Relaxed structures: P-62m CaP(10-10) on I4/mmm Sr3Ti2O7(001)

2 cells of CaP(10-10) on 6 of Sr3Ti2O7(001), with [1-210] along [010]; the film is strained by +2.5% and +2.2% in the plane and −1.4% along its normal. The learned potential PET-MAD placed the film on the substrate, for up to three pairs of terminations. DFT then relaxed up to 6 Å on each side of the interface, with the rest of the substrate held and the rest of the film rigid, and the same atoms of each slab alone.

The interface (48 Ca, 84 O, 48 P, 36 Sr and 24 Ti atoms), relaxed in r2SCAN+rVV10:
240
Lattice="7.7921 0 0 0 11.6881 0 0 0 57.6" pbc="T T F"
O 3.892 3.893 6.729
O 7.788 3.893 6.729
O 3.892 7.789 6.729
O 7.788 7.789 6.729
O 3.892 11.685 6.729
O 7.788 11.685 6.729
Sr 1.956 1.952 6.93
Sr 5.852 1.952 6.93
Sr 1.956 5.848 6.93
Sr 5.852 5.848 6.93
Sr 1.956 9.744 6.93
Sr 5.852 9.744 6.93
Ti 0.005 0.002 8.639
Ti 3.901 0.002 8.639
Ti 0.005 3.898 8.639
Ti 3.901 3.898 8.639
Ti 0.005 7.794 8.639
Ti 3.901 7.794 8.639
O 3.895 1.946 8.678
O 7.791 1.946 8.678
O 1.947 3.894 8.678
O 5.843 3.894 8.678
O 3.895 5.842 8.678
O 7.791 5.842 8.678
O 1.947 7.79 8.678
O 5.843 7.79 8.678
O 3.895 9.738 8.678
O 7.791 9.738 8.678
O 1.947 11.686 8.678
O 5.843 11.686 8.678
O 3.894 3.894 10.646
O 7.79 3.894 10.646
O 3.894 7.79 10.646
O 7.79 7.79 10.646
O 3.894 11.686 10.646
O 7.79 11.686 10.646
Sr 1.953 1.949 10.661
Sr 5.849 1.949 10.661
Sr 1.953 5.845 10.661
Sr 5.849 5.845 10.661
Sr 1.953 9.741 10.661
Sr 5.849 9.741 10.661
Ti 0 0 12.615
O 1.948 0 12.586
Ti 3.896 0 12.615
O 5.844 0 12.586
O 0 1.948 12.586
O 3.896 1.948 12.586
Ti 0 3.896 12.615
O 1.948 3.896 12.586
Ti 3.896 3.896 12.615
O 5.844 3.896 12.586
O 0 5.844 12.586
O 3.896 5.844 12.586
Ti 0 7.792 12.615
O 1.948 7.792 12.586
Ti 3.896 7.792 12.615
O 5.844 7.792 12.586
O 0 9.74 12.586
O 3.896 9.74 12.586
Sr 1.948 1.948 14.384
Sr 5.844 1.948 14.384
Sr 1.948 5.844 14.384
Sr 5.844 5.844 14.384
Sr 1.948 9.74 14.384
Sr 5.844 9.74 14.384
O 0 0 14.572
O 3.896 0 14.572
O 0 3.896 14.572
O 3.896 3.896 14.572
O 0 7.792 14.572
O 3.896 7.792 14.572
O 1.948 1.948 16.858
O 5.844 1.948 16.858
O 1.948 5.844 16.858
O 5.844 5.844 16.858
O 1.948 9.74 16.858
O 5.844 9.74 16.858
Sr 0 0 17.047
Sr 3.896 0 17.047
Sr 0 3.896 17.047
Sr 3.896 3.896 17.047
Sr 0 7.792 17.047
Sr 3.896 7.792 17.047
O 1.948 0 18.845
O 5.844 0 18.845
O 0 1.948 18.845
Ti 1.948 1.948 18.815
O 3.896 1.948 18.845
Ti 5.844 1.948 18.815
O 1.948 3.896 18.845
O 5.844 3.896 18.845
O 0 5.844 18.845
Ti 1.948 5.844 18.815
O 3.896 5.844 18.845
Ti 5.844 5.844 18.815
O 1.948 7.792 18.845
O 5.844 7.792 18.845
O 0 9.74 18.845
Ti 1.948 9.74 18.815
O 3.896 9.74 18.845
Ti 5.844 9.74 18.815
Sr 3.909 0.012 20.763
Sr 7.785 0.015 20.792
O 1.89 1.916 20.814
O 5.897 1.986 20.811
Sr 0.004 3.885 20.793
Sr 3.894 3.888 20.769
O 5.894 5.802 20.808
O 1.907 5.862 20.764
Sr 3.903 7.79 20.762
Sr 7.789 7.789 20.771
O 5.889 9.721 20.756
O 1.877 9.776 20.811
O 3.892 1.95 22.641
O 3.912 5.832 22.618
O 3.869 9.752 22.592
O 5.856 11.687 22.647
O 1.938 3.897 22.672
Ti 5.848 5.859 22.749
O 1.945 7.806 22.723
O 5.851 7.782 22.706
Ti 1.954 9.731 22.733
O 1.923 0.011 22.848
Ti 5.84 1.91 22.817
Ti 1.961 1.981 22.813
Ti 1.951 5.836 22.781
O 7.78 5.845 22.833
Ti 5.857 9.754 22.778
O 7.79 1.944 22.925
O 5.863 3.882 22.86
O 0.014 9.743 22.863
Sr 3.942 3.942 24.401
Sr 3.902 7.811 24.4
Sr 3.845 11.624 24.381
Sr 0.02 7.794 24.533
Sr 0.03 0 24.633
Sr 0.01 3.907 24.596
O 2.112 5.81 24.624
O 5.623 9.78 24.59
O 5.591 1.698 24.761
O 2.185 2.155 24.776
O 5.642 5.943 24.777
O 2.167 9.668 24.814
Ca 5.471 0.774 27.094
Ca 5.588 6.231 27.064
Ca 2.232 9.438 27.147
Ca 2.339 3.176 27.243
P 7.536 8.24 27.421
P 7.497 10.504 27.409
P 7.644 2.278 27.46
P 7.718 4.517 27.475
P 3.715 5.208 29.122
P 3.686 7.482 29.084
P 3.666 11.107 29.139
P 3.709 1.668 29.251
Ca 0.969 6.4 29.324
Ca 0.91 0.499 29.424
Ca 5.98 9.313 29.424
Ca 6.059 3.461 29.471
Ca 2.46 9.281 31.246
Ca 2.461 3.47 31.263
P 7.601 4.629 31.548
P 7.584 8.131 31.526
P 7.583 10.446 31.542
Ca 5.082 0.53 31.624
P 7.603 2.305 31.56
Ca 5.074 6.376 31.576
Ca 1.176 0.531 33.478
Ca 1.176 6.375 33.478
P 3.685 2.294 33.643
P 3.669 4.613 33.643
P 3.685 8.138 33.643
P 3.669 10.457 33.643
Ca 6.346 3.458 33.814
Ca 6.346 9.302 33.814
Ca 4.79 0.528 35.813
P 7.537 1.66 35.813
Ca 2.155 3.439 35.813
P 7.585 5.238 35.813
Ca 4.79 6.372 35.813
P 7.537 7.504 35.813
Ca 2.155 9.283 35.813
P 7.585 11.082 35.813
Ca 6.346 3.457 37.814
Ca 6.346 9.301 37.814
P 3.685 2.295 37.984
P 3.668 4.614 37.981
P 3.685 8.139 37.984
P 3.668 10.458 37.981
Ca 1.175 0.532 38.148
Ca 1.175 6.376 38.148
Ca 5.072 0.531 39.99
Ca 5.072 6.375 39.99
P 7.581 2.294 40.155
P 7.565 4.613 40.156
P 7.581 8.138 40.155
P 7.565 10.457 40.156
Ca 2.45 3.458 40.326
Ca 2.45 9.302 40.326
Ca 0.894 0.528 42.326
P 3.641 1.66 42.326
Ca 6.051 3.439 42.325
P 3.688 5.238 42.326
Ca 0.894 6.372 42.326
P 3.641 7.504 42.326
Ca 6.051 9.283 42.325
P 3.688 11.082 42.326
Ca 2.45 3.457 44.326
Ca 2.45 9.301 44.326
P 7.581 2.295 44.496
P 7.564 4.614 44.493
P 7.581 8.139 44.496
P 7.564 10.458 44.493
Ca 5.071 0.532 44.66
Ca 5.071 6.376 44.66
Ca 1.176 0.531 46.503
Ca 1.176 6.375 46.503
P 3.685 2.294 46.668
P 3.669 4.613 46.668
P 3.685 8.138 46.668
P 3.669 10.457 46.668
Ca 6.326 3.454 46.809
Ca 6.326 9.298 46.809
Ca 4.746 0.532 48.847
Ca 2.106 3.452 48.759
Ca 4.746 6.376 48.847
Ca 2.106 9.296 48.759
P 7.53 1.669 48.907
P 7.524 5.24 48.902
P 7.53 7.513 48.907
P 7.524 11.084 48.902
Ca 6.114 3.454 50.677
Ca 6.114 9.298 50.677
Ca 1.534 0.526 50.93
P 3.609 2.336 50.915
P 3.607 4.557 50.924
Ca 1.534 6.37 50.93
P 3.609 8.18 50.915
P 3.607 10.401 50.924

The strained slab of P-62m CaP(10-10) alone (48 Ca and 48 P atoms), relaxed in r2SCAN+rVV10:
96
Lattice="7.7921 0 0 0 11.6881 0 0 0 38.4" pbc="T T F"
Ca 5.422 0.536 7.315
P 7.5 2.328 7.324
P 7.498 4.586 7.32
Ca 5.422 6.38 7.315
P 7.5 8.172 7.324
P 7.498 10.43 7.32
Ca 2.179 3.458 7.58
Ca 2.179 9.302 7.58
P 3.633 1.666 9.345
P 3.632 5.25 9.346
P 3.633 7.51 9.345
P 3.632 11.094 9.346
Ca 0.818 0.536 9.397
Ca 0.818 6.38 9.397
Ca 6.042 3.458 9.48
Ca 6.042 9.302 9.48
Ca 2.423 3.458 11.429
Ca 2.423 9.302 11.429
P 7.557 2.298 11.631
P 7.555 4.622 11.629
P 7.557 8.142 11.631
P 7.555 10.466 11.629
Ca 5.054 0.537 11.742
Ca 5.054 6.381 11.742
Ca 1.156 0.535 13.599
Ca 1.156 6.38 13.599
P 3.665 2.299 13.764
P 3.649 4.618 13.765
P 3.665 8.143 13.764
P 3.649 10.462 13.765
Ca 6.326 3.462 13.935
Ca 6.326 9.306 13.935
Ca 4.77 0.533 15.935
P 7.517 1.665 15.934
Ca 2.135 3.444 15.934
P 7.565 5.243 15.934
Ca 4.77 6.377 15.935
P 7.517 7.509 15.934
Ca 2.135 9.288 15.934
P 7.565 11.087 15.934
Ca 6.327 3.462 17.935
Ca 6.327 9.306 17.935
P 3.665 2.3 18.105
P 3.648 4.619 18.102
P 3.665 8.144 18.105
P 3.648 10.463 18.102
Ca 1.155 0.537 18.269
Ca 1.155 6.381 18.269
Ca 5.052 0.535 20.112
Ca 5.052 6.38 20.112
P 7.561 2.299 20.277
P 7.545 4.618 20.277
P 7.561 8.143 20.277
P 7.545 10.462 20.277
Ca 2.43 3.462 20.447
Ca 2.43 9.306 20.447
Ca 0.874 0.533 22.447
P 3.621 1.665 22.447
Ca 6.031 3.444 22.446
P 3.669 5.243 22.447
Ca 0.874 6.377 22.447
P 3.621 7.509 22.447
Ca 6.031 9.288 22.446
P 3.669 11.087 22.447
Ca 2.431 3.462 24.447
Ca 2.431 9.306 24.447
P 7.561 2.3 24.617
P 7.544 4.619 24.614
P 7.561 8.144 24.617
P 7.544 10.463 24.614
Ca 5.051 0.537 24.782
Ca 5.051 6.381 24.782
Ca 1.156 0.535 26.624
Ca 1.156 6.38 26.624
P 3.665 2.299 26.789
P 3.649 4.618 26.79
P 3.665 8.143 26.789
P 3.649 10.462 26.79
Ca 6.306 3.459 26.931
Ca 6.306 9.303 26.931
Ca 2.087 3.457 28.881
Ca 2.087 9.3 28.881
Ca 4.726 0.537 28.969
P 7.51 1.674 29.028
P 7.504 5.244 29.024
Ca 4.726 6.381 28.969
P 7.51 7.518 29.028
P 7.504 11.088 29.024
Ca 6.094 3.459 30.798
Ca 6.094 9.303 30.798
P 3.589 2.341 31.037
P 3.587 4.562 31.045
P 3.589 8.185 31.037
P 3.587 10.406 31.045
Ca 1.514 0.531 31.051
Ca 1.514 6.375 31.051
